Relaxed structures from a DFT study of Cl at the Σ9 (114)[1-10] symmetric tilt grain boundary in fcc Rh

They can include metastable forms and reference structures, such as a clean host or a free molecule. Learned potentials proposed many of the starting structures, and made any amorphous part.

A periodic cell (ClRh215), relaxed in r2SCAN with the first 32 atoms held:
216
Lattice="10.7498 0 0 5.3749 11.4019 0 0 0 24.5042" pbc="T T T"
Rh 3.359 2.843 0.064
Rh 6.047 2.843 0.064
Rh 8.734 2.843 0.064
Rh 11.422 2.843 0.064
Rh 6.047 10.683 0.658
Rh 8.734 10.683 0.658
Rh 11.422 10.683 0.658
Rh 14.109 10.683 0.658
Rh 3.359 6.33 1.08
Rh 6.047 6.33 1.08
Rh 8.734 6.33 1.08
Rh 11.422 6.33 1.08
Rh 2.016 1.375 1.727
Rh 4.703 1.375 1.727
Rh 7.39 1.375 1.727
Rh 10.078 1.375 1.727
Rh 3.359 7.076 22.777
Rh 6.047 7.076 22.777
Rh 8.734 7.076 22.777
Rh 11.422 7.076 22.777
Rh 2.016 0.629 23.424
Rh 4.703 0.629 23.424
Rh 7.39 0.629 23.424
Rh 10.078 0.629 23.424
Rh 4.703 4.982 23.847
Rh 7.39 4.982 23.847
Rh 10.078 4.982 23.847
Rh 12.766 4.982 23.847
Rh 4.703 8.544 24.44
Rh 7.39 8.544 24.44
Rh 10.078 8.544 24.44
Rh 12.766 8.544 24.44
Rh 2.017 4.125 2.218
Rh 4.704 4.125 2.221
Rh 7.393 4.119 2.229
Rh 10.08 4.124 2.219
Rh 6.046 8.625 2.236
Rh 8.735 8.624 2.238
Rh 11.422 8.625 2.24
Rh 14.107 8.624 2.24
Rh 6.045 11.06 3.191
Rh 8.741 11.06 3.19
Rh 11.426 11.061 3.199
Rh 14.102 11.056 3.191
Rh 4.706 6.625 3.372
Rh 7.393 6.624 3.37
Rh 10.079 6.625 3.373
Rh 12.767 6.623 3.372
Rh 3.365 2.268 3.833
Rh 6.055 2.265 3.835
Rh 8.739 2.261 3.839
Rh 11.426 2.267 3.833
Rh 4.703 9.165 4.441
Rh 7.39 9.166 4.436
Rh 10.079 9.165 4.444
Rh 12.767 9.165 4.449
Rh 3.365 4.726 4.638
Rh 6.054 4.724 4.637
Rh 8.738 4.726 4.645
Rh 11.425 4.726 4.64
Rh 2.024 0.366 5.302
Rh 4.718 0.367 5.314
Rh 7.396 0.368 5.327
Rh 10.079 0.374 5.319
Rh 6.048 7.22 5.625
Rh 8.733 7.229 5.621
Rh 11.42 7.229 5.625
Rh 14.11 7.229 5.624
Rh 2.038 2.849 6.111
Rh 4.724 2.849 6.1
Rh 7.395 2.844 6.118
Rh 10.066 2.852 6.099
Rh 6.047 9.857 6.621
Rh 8.734 9.868 6.628
Rh 11.421 9.873 6.639
Rh 14.114 9.875 6.638
Rh 4.711 5.327 6.908
Rh 7.397 5.322 6.917
Rh 10.083 5.322 6.916
Rh 12.773 5.34 6.903
Rh 0.668 0.931 7.508
Rh 3.402 0.964 7.534
Rh 6.051 0.964 7.604
Rh 8.731 0.968 7.6
Rh 4.705 7.929 7.816
Rh 7.39 7.92 7.811
Rh 10.076 7.935 7.815
Rh 12.767 7.937 7.813
Rh 3.409 3.466 8.343
Rh 11.417 3.515 8.332
Rh 6.049 3.418 8.399
Rh 8.727 3.424 8.393
Rh 7.397 10.422 8.895
Rh 10.06 10.499 8.908
Rh 12.767 10.479 8.896
Rh 15.457 10.465 8.908
Rh 3.359 6.035 9.05
Rh 6.047 6.012 9.047
Rh 8.737 6.021 9.05
Rh 11.421 6.049 9.056
Cl 1.504 1.692 9.635
Rh 7.367 1.578 10.027
Rh 6.045 8.434 10.024
Rh 8.736 8.457 10.025
Rh 11.418 8.477 10.023
Rh 14.106 8.463 10.025
Rh 4.681 1.568 10.091
Rh 9.966 1.52 10.221
Rh 4.685 4.285 10.507
Rh 7.392 4.301 10.515
Rh 10.086 4.311 10.529
Rh 12.77 4.345 10.555
Rh 8.735 10.705 11.232
Rh 14.09 10.73 11.217
Rh 11.411 10.763 11.194
Rh 6.038 10.645 11.275
Rh 3.358 6.396 11.591
Rh 6.042 6.38 11.581
Rh 8.726 6.393 11.585
Rh 11.414 6.41 11.594
Rh 3.359 2.906 12.248
Rh 6.036 2.886 12.217
Rh 8.721 2.894 12.235
Rh 11.41 2.927 12.275
Rh 10.08 8.521 12.343
Rh 12.76 8.539 12.336
Rh 4.689 8.508 12.352
Rh 7.381 8.509 12.35
Rh 2.01 0.737 12.902
Rh 4.683 0.744 12.901
Rh 7.38 0.741 12.908
Rh 10.086 0.739 12.919
Rh 4.703 5.105 13.369
Rh 7.384 5.09 13.359
Rh 10.067 5.111 13.372
Rh 12.761 5.099 13.365
Rh 6.043 10.03 13.987
Rh 8.728 10.035 13.976
Rh 11.416 10.043 13.972
Rh 14.103 10.042 13.978
Rh 2.016 2.791 14.521
Rh 4.704 2.791 14.519
Rh 7.382 2.791 14.514
Rh 10.068 2.793 14.529
Rh 6.042 7.285 14.514
Rh 8.728 7.287 14.503
Rh 11.415 7.295 14.503
Rh 14.105 7.294 14.501
Rh 2.011 0.347 15.457
Rh 4.699 0.351 15.45
Rh 7.385 0.35 15.452
Rh 10.072 0.352 15.46
Rh 3.355 4.792 15.651
Rh 6.044 4.79 15.652
Rh 8.729 4.791 15.652
Rh 11.42 4.792 15.651
Rh 4.697 9.148 16.106
Rh 7.387 9.147 16.102
Rh 10.076 9.147 16.101
Rh 12.761 9.147 16.099
Rh 3.356 2.24 16.712
Rh 6.04 2.242 16.71
Rh 8.729 2.242 16.711
Rh 11.418 2.24 16.715
Rh 4.698 6.688 16.92
Rh 7.387 6.688 16.92
Rh 10.073 6.688 16.92
Rh 12.761 6.688 16.917
Rh 6.044 11.031 17.585
Rh 8.731 11.031 17.583
Rh 11.417 11.03 17.584
Rh 14.103 11.03 17.587
Rh 2.013 4.184 17.894
Rh 4.7 4.184 17.894
Rh 7.387 4.182 17.896
Rh 10.075 4.184 17.894
Rh 6.044 8.56 18.387
Rh 8.732 8.559 18.385
Rh 11.419 8.559 18.385
Rh 14.105 8.559 18.386
Rh 2.013 1.526 18.89
Rh 4.701 1.525 18.89
Rh 7.386 1.526 18.889
Rh 10.072 1.525 18.89
Rh 3.357 6.087 19.187
Rh 6.044 6.087 19.187
Rh 8.732 6.086 19.188
Rh 11.419 6.086 19.188
Rh 7.389 10.431 19.857
Rh 10.076 10.43 19.858
Rh 12.763 10.431 19.858
Rh 15.451 10.43 19.86
Rh 3.357 3.466 20.069
Rh 6.043 3.466 20.07
Rh 8.731 3.466 20.07
Rh 11.419 3.466 20.069
Rh 4.7 7.973 20.664
Rh 7.388 7.973 20.665
Rh 10.075 7.972 20.665
Rh 12.763 7.973 20.665
Rh 0.67 0.922 21.137
Rh 3.357 0.921 21.137
Rh 6.044 0.921 21.138
Rh 8.732 0.921 21.137
Rh 4.7 5.362 21.312
Rh 7.388 5.362 21.312
Rh 10.076 5.362 21.312
Rh 12.763 5.362 21.312
Rh 2.013 2.924 22.269
Rh 4.7 2.924 22.269
Rh 7.388 2.924 22.269
Rh 10.076 2.924 22.269
Rh 6.045 9.824 22.283
Rh 8.733 9.823 22.284
Rh 11.42 9.824 22.284
Rh 14.107 9.824 22.287

A periodic cell (ClRh215), relaxed in r2SCAN with the first 32 atoms held:
216
Lattice="10.7498 0 0 5.3749 11.4019 0 0 0 24.5042" pbc="T T T"
Rh 3.359 2.843 0.064
Rh 6.047 2.843 0.064
Rh 8.734 2.843 0.064
Rh 11.422 2.843 0.064
Rh 6.047 10.683 0.658
Rh 8.734 10.683 0.658
Rh 11.422 10.683 0.658
Rh 14.109 10.683 0.658
Rh 3.359 6.33 1.08
Rh 6.047 6.33 1.08
Rh 8.734 6.33 1.08
Rh 11.422 6.33 1.08
Rh 2.016 1.375 1.727
Rh 4.703 1.375 1.727
Rh 7.39 1.375 1.727
Rh 10.078 1.375 1.727
Rh 3.359 7.076 22.777
Rh 6.047 7.076 22.777
Rh 8.734 7.076 22.777
Rh 11.422 7.076 22.777
Rh 2.016 0.629 23.424
Rh 4.703 0.629 23.424
Rh 7.39 0.629 23.424
Rh 10.078 0.629 23.424
Rh 4.703 4.982 23.847
Rh 7.39 4.982 23.847
Rh 10.078 4.982 23.847
Rh 12.766 4.982 23.847
Rh 4.703 8.544 24.44
Rh 7.39 8.544 24.44
Rh 10.078 8.544 24.44
Rh 12.766 8.544 24.44
Rh 2.014 4.122 2.224
Rh 4.702 4.124 2.227
Rh 7.389 4.124 2.227
Rh 10.077 4.122 2.224
Rh 6.046 8.623 2.239
Rh 8.733 8.625 2.238
Rh 11.421 8.625 2.238
Rh 14.109 8.625 2.238
Rh 6.047 11.061 3.197
Rh 8.734 11.062 3.196
Rh 11.421 11.062 3.196
Rh 14.109 11.062 3.196
Rh 4.702 6.622 3.374
Rh 7.392 6.623 3.374
Rh 10.078 6.624 3.373
Rh 12.766 6.624 3.373
Rh 3.359 2.269 3.841
Rh 6.047 2.268 3.838
Rh 8.734 2.269 3.84
Rh 11.421 2.266 3.841
Rh 4.703 9.164 4.44
Rh 7.39 9.164 4.44
Rh 10.077 9.166 4.441
Rh 12.765 9.166 4.441
Rh 11.421 4.726 4.642
Rh 3.356 4.729 4.653
Rh 6.046 4.726 4.652
Rh 8.737 4.729 4.653
Rh 2.016 0.377 5.324
Rh 4.703 0.377 5.323
Rh 7.39 0.377 5.323
Rh 10.077 0.377 5.324
Rh 6.047 7.226 5.627
Rh 8.736 7.229 5.629
Rh 11.422 7.225 5.626
Rh 14.107 7.229 5.63
Rh 2.013 2.854 6.12
Rh 4.702 2.851 6.12
Rh 7.393 2.851 6.12
Rh 10.082 2.853 6.12
Rh 6.047 9.872 6.623
Rh 8.732 9.874 6.623
Rh 11.421 9.874 6.622
Rh 14.111 9.874 6.623
Rh 4.703 5.324 6.918
Rh 7.39 5.323 6.918
Rh 10.082 5.326 6.924
Rh 12.76 5.327 6.924
Rh 0.672 0.976 7.594
Rh 3.356 0.975 7.589
Rh 6.047 0.981 7.585
Rh 8.738 0.975 7.588
Rh 4.702 7.932 7.814
Rh 7.392 7.932 7.815
Rh 10.076 7.932 7.808
Rh 12.767 7.932 7.808
Rh 3.364 3.433 8.386
Rh 6.047 3.436 8.396
Rh 8.73 3.432 8.386
Rh 11.422 3.434 8.407
Rh 7.387 10.486 8.871
Rh 10.074 10.502 8.863
Rh 12.768 10.503 8.863
Rh 15.455 10.486 8.871
Rh 3.355 6.036 9.064
Rh 6.047 6.034 9.051
Rh 8.739 6.036 9.064
Rh 11.421 6.02 9.094
Rh 2.015 1.567 10.023
Rh 4.702 1.585 10.021
Rh 7.393 1.585 10.02
Rh 10.08 1.567 10.021
Rh 6.047 8.482 10.009
Rh 8.732 8.478 10.018
Rh 14.113 8.479 10.017
Rh 11.422 8.562 9.983
Rh 2.049 4.267 10.498
Rh 4.707 4.306 10.519
Rh 7.387 4.306 10.519
Rh 10.046 4.267 10.498
Rh 6.046 10.773 11.172
Rh 8.737 10.79 11.16
Rh 11.421 10.821 11.162
Rh 14.106 10.791 11.16
Cl 11.423 6.689 11.463
Rh 3.44 6.403 11.591
Rh 6.047 6.413 11.597
Rh 8.653 6.403 11.591
Rh 3.361 2.863 12.206
Rh 6.046 2.853 12.197
Rh 8.731 2.863 12.205
Rh 11.421 2.881 12.195
Rh 10.037 8.547 12.342
Rh 12.804 8.546 12.342
Rh 4.715 8.568 12.325
Rh 7.377 8.568 12.325
Rh 2.015 0.722 12.907
Rh 4.699 0.718 12.919
Rh 7.393 0.718 12.92
Rh 10.077 0.722 12.907
Rh 10.08 5.091 13.336
Rh 12.762 5.091 13.335
Rh 4.71 5.061 13.353
Rh 7.383 5.062 13.354
Rh 6.046 10.034 13.986
Rh 8.737 10.027 13.974
Rh 11.421 10.024 13.986
Rh 14.106 10.027 13.973
Rh 2.013 2.783 14.494
Rh 4.705 2.771 14.503
Rh 7.389 2.771 14.503
Rh 10.081 2.783 14.494
Rh 6.048 7.286 14.496
Rh 8.731 7.272 14.477
Rh 14.114 7.272 14.477
Rh 11.422 7.3 14.599
Rh 2.016 0.345 15.45
Rh 4.702 0.339 15.456
Rh 7.392 0.339 15.456
Rh 10.078 0.345 15.45
Rh 3.358 4.776 15.63
Rh 6.047 4.781 15.639
Rh 8.736 4.776 15.63
Rh 11.422 4.787 15.618
Rh 4.704 9.144 16.1
Rh 7.391 9.144 16.1
Rh 10.075 9.142 16.107
Rh 12.769 9.142 16.107
Rh 3.359 2.235 16.703
Rh 6.047 2.236 16.704
Rh 8.734 2.235 16.703
Rh 11.421 2.244 16.701
Rh 4.702 6.681 16.907
Rh 7.39 6.681 16.907
Rh 10.072 6.675 16.914
Rh 12.769 6.675 16.915
Rh 6.046 11.029 17.582
Rh 8.732 11.026 17.584
Rh 11.421 11.025 17.586
Rh 14.11 11.026 17.584
Rh 2.013 4.178 17.884
Rh 4.698 4.182 17.878
Rh 7.395 4.182 17.878
Rh 10.08 4.178 17.884
Rh 6.047 8.553 18.379
Rh 8.733 8.553 18.383
Rh 11.421 8.553 18.386
Rh 14.11 8.553 18.383
Rh 2.013 1.527 18.883
Rh 4.702 1.524 18.883
Rh 7.39 1.524 18.884
Rh 10.079 1.526 18.883
Rh 3.359 6.081 19.182
Rh 6.047 6.079 19.18
Rh 8.734 6.081 19.182
Rh 11.422 6.08 19.183
Rh 7.39 10.427 19.855
Rh 10.078 10.428 19.857
Rh 12.766 10.428 19.857
Rh 15.453 10.427 19.855
Rh 3.36 3.466 20.063
Rh 6.047 3.466 20.061
Rh 8.732 3.466 20.063
Rh 11.421 3.465 20.066
Rh 4.702 7.969 20.662
Rh 7.389 7.969 20.662
Rh 10.077 7.97 20.664
Rh 12.765 7.97 20.663
Rh 0.671 0.92 21.133
Rh 3.358 0.921 21.133
Rh 6.046 0.921 21.132
Rh 8.734 0.921 21.134
Rh 4.704 5.36 21.31
Rh 7.388 5.361 21.31
Rh 10.076 5.361 21.31
Rh 12.765 5.362 21.31
Rh 2.015 2.924 22.267
Rh 4.702 2.924 22.266
Rh 7.39 2.923 22.266
Rh 10.078 2.924 22.267
Rh 6.045 9.823 22.281
Rh 8.732 9.823 22.283
Rh 11.42 9.824 22.281
Rh 14.108 9.823 22.284

A periodic cell (ClRh215), relaxed in r2SCAN with the first 32 atoms held:
216
Lattice="10.7498 0 0 5.3749 11.4019 0 0 0 24.5042" pbc="T T T"
Rh 3.359 2.843 0.064
Rh 6.047 2.843 0.064
Rh 8.734 2.843 0.064
Rh 11.422 2.843 0.064
Rh 6.047 10.683 0.658
Rh 8.734 10.683 0.658
Rh 11.422 10.683 0.658
Rh 14.109 10.683 0.658
Rh 3.359 6.33 1.08
Rh 6.047 6.33 1.08
Rh 8.734 6.33 1.08
Rh 11.422 6.33 1.08
Rh 2.016 1.375 1.727
Rh 4.703 1.375 1.727
Rh 7.39 1.375 1.727
Rh 10.078 1.375 1.727
Rh 3.359 7.076 22.777
Rh 6.047 7.076 22.777
Rh 8.734 7.076 22.777
Rh 11.422 7.076 22.777
Rh 2.016 0.629 23.424
Rh 4.703 0.629 23.424
Rh 7.39 0.629 23.424
Rh 10.078 0.629 23.424
Rh 4.703 4.982 23.847
Rh 7.39 4.982 23.847
Rh 10.078 4.982 23.847
Rh 12.766 4.982 23.847
Rh 4.703 8.544 24.44
Rh 7.39 8.544 24.44
Rh 10.078 8.544 24.44
Rh 12.766 8.544 24.44
Rh 2.015 4.125 2.224
Rh 4.702 4.127 2.224
Rh 7.389 4.126 2.224
Rh 10.077 4.126 2.222
Rh 6.048 8.626 2.238
Rh 8.732 8.627 2.237
Rh 11.42 8.627 2.238
Rh 14.109 8.627 2.238
Rh 6.047 11.064 3.194
Rh 8.732 11.065 3.193
Rh 11.421 11.067 3.195
Rh 14.111 11.066 3.195
Rh 4.704 6.629 3.375
Rh 7.391 6.629 3.376
Rh 10.079 6.627 3.372
Rh 12.766 6.627 3.37
Rh 3.357 2.271 3.839
Rh 6.046 2.272 3.837
Rh 8.733 2.273 3.837
Rh 11.419 2.27 3.841
Rh 4.707 9.17 4.437
Rh 7.394 9.175 4.449
Rh 10.077 9.173 4.437
Rh 12.766 9.173 4.436
Rh 3.357 4.732 4.646
Rh 6.046 4.733 4.644
Rh 8.735 4.732 4.648
Rh 11.421 4.733 4.646
Rh 2.011 0.382 5.323
Rh 4.698 0.383 5.321
Rh 7.389 0.384 5.323
Rh 10.08 0.383 5.322
Rh 6.046 7.235 5.629
Rh 8.737 7.234 5.626
Rh 11.424 7.244 5.624
Rh 14.107 7.235 5.623
Rh 2.007 2.855 6.116
Rh 4.695 2.859 6.109
Rh 7.387 2.859 6.111
Rh 10.075 2.859 6.119
Rh 6.043 9.878 6.628
Rh 8.73 9.879 6.623
Rh 11.419 9.879 6.614
Rh 14.108 9.881 6.621
Rh 4.701 5.336 6.914
Rh 7.391 5.337 6.914
Rh 10.083 5.342 6.912
Rh 12.764 5.332 6.917
Rh 0.672 0.985 7.603
Rh 3.345 0.983 7.589
Rh 6.03 0.985 7.582
Rh 8.75 0.99 7.58
Rh 4.7 7.945 7.818
Rh 7.392 7.944 7.818
Rh 10.084 7.949 7.82
Rh 12.763 7.941 7.816
Rh 3.348 3.447 8.386
Rh 6.035 3.477 8.364
Rh 8.731 3.455 8.385
Rh 11.414 3.47 8.396
Rh 12.78 10.453 8.827
Rh 7.395 10.484 8.888
Rh 10.041 10.476 8.867
Rh 15.459 10.48 8.877
Rh 3.355 6.034 9.046
Rh 8.739 6.042 9.047
Rh 11.421 6.05 9.062
Rh 6.045 6.053 9.051
Rh 4.639 1.67 9.946
Rh 7.402 1.751 9.904
Rh 2.003 1.577 10.032
Rh 10.079 1.581 10.01
Rh 14.097 8.448 10.038
Rh 6.046 8.478 10.03
Rh 8.75 8.479 10.034
Rh 11.423 8.482 10.069
Rh 4.705 4.323 10.515
Rh 7.387 4.342 10.522
Rh 10.073 4.311 10.523
Rh 12.765 4.309 10.523
Cl 11.834 11.192 10.868
Rh 8.72 10.734 11.203
Rh 14.207 10.701 11.238
Rh 6.051 10.788 11.174
Rh 3.364 6.379 11.586
Rh 6.05 6.402 11.598
Rh 8.735 6.396 11.589
Rh 11.416 6.395 11.603
Rh 3.362 2.845 12.187
Rh 8.731 2.846 12.19
Rh 6.04 2.854 12.201
Rh 11.419 2.851 12.191
Rh 4.707 8.513 12.346
Rh 7.394 8.527 12.335
Rh 10.075 8.51 12.349
Rh 12.772 8.47 12.376
Rh 2.019 0.715 12.923
Rh 4.705 0.689 12.898
Rh 7.372 0.698 12.947
Rh 10.089 0.721 12.939
Rh 4.702 5.068 13.345
Rh 7.396 5.073 13.346
Rh 10.075 5.065 13.345
Rh 12.764 5.064 13.343
Rh 6.049 10.017 13.979
Rh 8.741 10.026 13.968
Rh 11.42 9.985 14
Rh 14.102 10.01 13.987
Rh 2.017 2.772 14.496
Rh 4.704 2.767 14.491
Rh 7.394 2.77 14.496
Rh 10.078 2.772 14.498
Rh 6.05 7.271 14.479
Rh 8.734 7.27 14.519
Rh 11.422 7.269 14.496
Rh 14.116 7.261 14.528
Rh 4.708 0.331 15.445
Rh 2.017 0.331 15.455
Rh 7.391 0.324 15.466
Rh 10.08 0.329 15.462
Rh 3.359 4.768 15.636
Rh 6.046 4.764 15.636
Rh 8.734 4.769 15.636
Rh 11.422 4.769 15.636
Rh 4.709 9.128 16.104
Rh 7.392 9.129 16.1
Rh 10.074 9.128 16.11
Rh 12.771 9.126 16.116
Rh 3.361 2.227 16.697
Rh 6.046 2.226 16.698
Rh 8.735 2.227 16.701
Rh 11.424 2.226 16.701
Rh 4.704 6.666 16.908
Rh 7.388 6.667 16.906
Rh 10.078 6.668 16.915
Rh 12.765 6.666 16.916
Rh 6.048 11.017 17.586
Rh 8.734 11.017 17.583
Rh 11.417 11.019 17.587
Rh 14.11 11.017 17.588
Rh 2.016 4.167 17.885
Rh 4.703 4.168 17.885
Rh 7.391 4.168 17.885
Rh 10.078 4.168 17.885
Rh 6.048 8.545 18.385
Rh 8.735 8.545 18.382
Rh 11.422 8.545 18.388
Rh 14.11 8.545 18.386
Rh 2.016 1.518 18.883
Rh 4.702 1.52 18.882
Rh 7.39 1.519 18.883
Rh 10.078 1.519 18.883
Rh 3.361 6.072 19.182
Rh 6.048 6.073 19.181
Rh 8.733 6.073 19.182
Rh 11.422 6.072 19.183
Rh 7.392 10.422 19.858
Rh 10.079 10.422 19.859
Rh 12.766 10.421 19.859
Rh 15.454 10.421 19.859
Rh 3.359 3.459 20.066
Rh 6.046 3.46 20.065
Rh 8.734 3.459 20.066
Rh 11.421 3.46 20.066
Rh 4.703 7.963 20.662
Rh 7.389 7.964 20.663
Rh 10.076 7.963 20.663
Rh 12.765 7.964 20.664
Rh 0.672 0.917 21.133
Rh 3.359 0.916 21.133
Rh 6.046 0.916 21.133
Rh 8.734 0.916 21.133
Rh 4.703 5.358 21.311
Rh 7.39 5.357 21.311
Rh 10.076 5.357 21.311
Rh 12.766 5.358 21.311
Rh 2.015 2.921 22.267
Rh 4.702 2.921 22.267
Rh 7.39 2.921 22.267
Rh 10.078 2.921 22.267
Rh 6.047 9.821 22.282
Rh 8.734 9.82 22.282
Rh 11.421 9.82 22.286
Rh 14.109 9.821 22.282

A periodic cell (ClRh215), relaxed in r2SCAN with the first 32 atoms held:
216
Lattice="10.7498 0 0 5.3749 11.4019 0 0 0 24.5042" pbc="T T T"
Rh 3.359 2.843 0.064
Rh 6.047 2.843 0.064
Rh 8.734 2.843 0.064
Rh 11.422 2.843 0.064
Rh 6.047 10.683 0.658
Rh 8.734 10.683 0.658
Rh 11.422 10.683 0.658
Rh 14.109 10.683 0.658
Rh 3.359 6.33 1.08
Rh 6.047 6.33 1.08
Rh 8.734 6.33 1.08
Rh 11.422 6.33 1.08
Rh 2.016 1.375 1.727
Rh 4.703 1.375 1.727
Rh 7.39 1.375 1.727
Rh 10.078 1.375 1.727
Rh 3.359 7.076 22.777
Rh 6.047 7.076 22.777
Rh 8.734 7.076 22.777
Rh 11.422 7.076 22.777
Rh 2.016 0.629 23.424
Rh 4.703 0.629 23.424
Rh 7.39 0.629 23.424
Rh 10.078 0.629 23.424
Rh 4.703 4.982 23.847
Rh 7.39 4.982 23.847
Rh 10.078 4.982 23.847
Rh 12.766 4.982 23.847
Rh 4.703 8.544 24.44
Rh 7.39 8.544 24.44
Rh 10.078 8.544 24.44
Rh 12.766 8.544 24.44
Rh 2.015 4.119 2.223
Rh 4.702 4.116 2.23
Rh 7.39 4.117 2.231
Rh 10.077 4.12 2.224
Rh 6.046 8.621 2.238
Rh 8.734 8.619 2.237
Rh 11.42 8.617 2.237
Rh 14.108 8.619 2.238
Rh 11.422 11.05 3.184
Rh 6.047 11.059 3.197
Rh 8.739 11.054 3.192
Rh 14.104 11.054 3.191
Rh 4.704 6.616 3.375
Rh 7.39 6.616 3.375
Rh 10.078 6.616 3.374
Rh 12.765 6.616 3.374
Rh 3.359 2.256 3.843
Rh 6.047 2.255 3.845
Rh 8.734 2.256 3.843
Rh 11.421 2.262 3.837
Rh 4.701 9.159 4.437
Rh 7.392 9.159 4.437
Rh 10.079 9.157 4.441
Rh 12.764 9.158 4.442
Rh 3.357 4.718 4.647
Rh 8.735 4.717 4.648
Rh 11.421 4.718 4.647
Rh 6.046 4.716 4.651
Rh 2.019 0.362 5.32
Rh 4.709 0.361 5.317
Rh 7.385 0.361 5.317
Rh 10.075 0.362 5.32
Rh 6.047 7.219 5.628
Rh 8.733 7.216 5.627
Rh 11.422 7.217 5.628
Rh 14.11 7.217 5.628
Rh 2.015 2.839 6.116
Rh 4.704 2.833 6.118
Rh 7.39 2.833 6.119
Rh 10.079 2.839 6.117
Rh 6.047 9.844 6.616
Rh 8.739 9.857 6.625
Rh 11.421 9.863 6.629
Rh 14.104 9.856 6.625
Rh 4.7 5.309 6.92
Rh 7.393 5.309 6.92
Rh 10.08 5.313 6.922
Rh 12.762 5.313 6.922
Rh 0.672 0.941 7.553
Rh 3.362 0.956 7.592
Rh 6.047 0.957 7.595
Rh 8.732 0.956 7.593
Rh 4.694 7.911 7.817
Rh 7.399 7.911 7.818
Rh 10.082 7.92 7.817
Rh 12.762 7.92 7.818
Rh 3.375 3.426 8.383
Rh 6.047 3.417 8.396
Rh 8.72 3.426 8.383
Rh 11.422 3.439 8.379
Rh 7.389 10.436 8.872
Rh 15.454 10.436 8.872
Rh 10.08 10.467 8.884
Rh 12.762 10.466 8.884
Rh 6.047 6.018 9.047
Rh 3.345 6.013 9.064
Rh 8.748 6.013 9.064
Rh 11.421 6.026 9.066
Rh 2.062 1.507 9.861
Rh 10.034 1.507 9.862
Rh 4.709 1.567 10.041
Rh 7.387 1.567 10.04
Rh 6.047 8.444 10.014
Rh 8.738 8.463 10.024
Rh 11.422 8.465 10.024
Rh 14.107 8.463 10.024
Rh 4.704 4.31 10.508
Rh 7.391 4.311 10.509
Rh 2.036 4.293 10.576
Rh 10.057 4.293 10.576
Rh 6.047 10.691 11.22
Rh 8.741 10.769 11.177
Rh 11.422 10.763 11.186
Rh 14.102 10.769 11.177
Cl 11.423 2.48 11.559
Rh 3.362 6.407 11.597
Rh 6.047 6.397 11.589
Rh 8.73 6.407 11.597
Rh 11.421 6.397 11.6
Rh 6.046 2.891 12.216
Rh 3.463 2.919 12.261
Rh 8.63 2.918 12.261
Rh 4.702 8.538 12.335
Rh 7.391 8.539 12.334
Rh 10.077 8.547 12.331
Rh 12.765 8.548 12.331
Rh 4.706 0.737 12.911
Rh 7.387 0.737 12.911
Rh 2.022 0.779 12.903
Rh 10.069 0.779 12.901
Rh 4.704 5.117 13.373
Rh 7.39 5.116 13.373
Rh 10.077 5.152 13.389
Rh 12.768 5.152 13.39
Rh 6.046 10.048 13.976
Rh 11.421 10.044 13.975
Rh 8.724 10.064 13.968
Rh 14.118 10.063 13.968
Rh 2.007 2.831 14.49
Rh 4.705 2.804 14.527
Rh 7.389 2.804 14.527
Rh 10.087 2.831 14.49
Rh 6.048 7.293 14.499
Rh 8.726 7.33 14.522
Rh 11.422 7.303 14.502
Rh 14.119 7.331 14.522
Rh 2.011 0.37 15.439
Rh 10.082 0.371 15.439
Rh 4.702 0.359 15.453
Rh 7.391 0.359 15.454
Rh 11.422 4.796 15.642
Rh 3.357 4.805 15.652
Rh 6.047 4.8 15.655
Rh 8.736 4.805 15.652
Rh 4.703 9.16 16.096
Rh 7.392 9.16 16.096
Rh 10.077 9.159 16.095
Rh 12.767 9.159 16.094
Rh 3.359 2.25 16.71
Rh 6.047 2.25 16.712
Rh 8.734 2.251 16.71
Rh 11.421 2.262 16.696
Rh 4.704 6.701 16.92
Rh 7.388 6.701 16.92
Rh 10.076 6.7 16.921
Rh 12.765 6.7 16.921
Rh 6.046 11.045 17.573
Rh 8.729 11.043 17.581
Rh 11.421 11.039 17.582
Rh 14.113 11.042 17.58
Rh 2.016 4.193 17.895
Rh 4.704 4.194 17.895
Rh 7.39 4.194 17.895
Rh 10.078 4.193 17.895
Rh 6.047 8.573 18.382
Rh 8.734 8.571 18.384
Rh 11.421 8.569 18.382
Rh 14.109 8.571 18.384
Rh 2.012 1.537 18.884
Rh 4.694 1.537 18.879
Rh 7.398 1.537 18.879
Rh 10.081 1.537 18.884
Rh 3.36 6.096 19.186
Rh 6.047 6.097 19.188
Rh 8.734 6.096 19.186
Rh 11.422 6.095 19.187
Rh 7.389 10.438 19.853
Rh 10.078 10.438 19.854
Rh 12.767 10.438 19.854
Rh 15.455 10.438 19.853
Rh 3.359 3.473 20.07
Rh 6.047 3.468 20.07
Rh 8.734 3.473 20.07
Rh 11.421 3.471 20.07
Rh 4.702 7.98 20.666
Rh 7.389 7.98 20.666
Rh 10.077 7.98 20.664
Rh 12.764 7.98 20.665
Rh 0.671 0.926 21.136
Rh 3.359 0.927 21.134
Rh 6.047 0.927 21.129
Rh 8.733 0.927 21.134
Rh 4.702 5.367 21.311
Rh 7.39 5.367 21.311
Rh 10.077 5.368 21.311
Rh 12.765 5.368 21.311
Rh 2.015 2.927 22.269
Rh 4.703 2.926 22.267
Rh 7.39 2.927 22.267
Rh 10.078 2.927 22.269
Rh 6.045 9.828 22.282
Rh 8.732 9.828 22.284
Rh 11.42 9.831 22.278
Rh 14.108 9.828 22.283
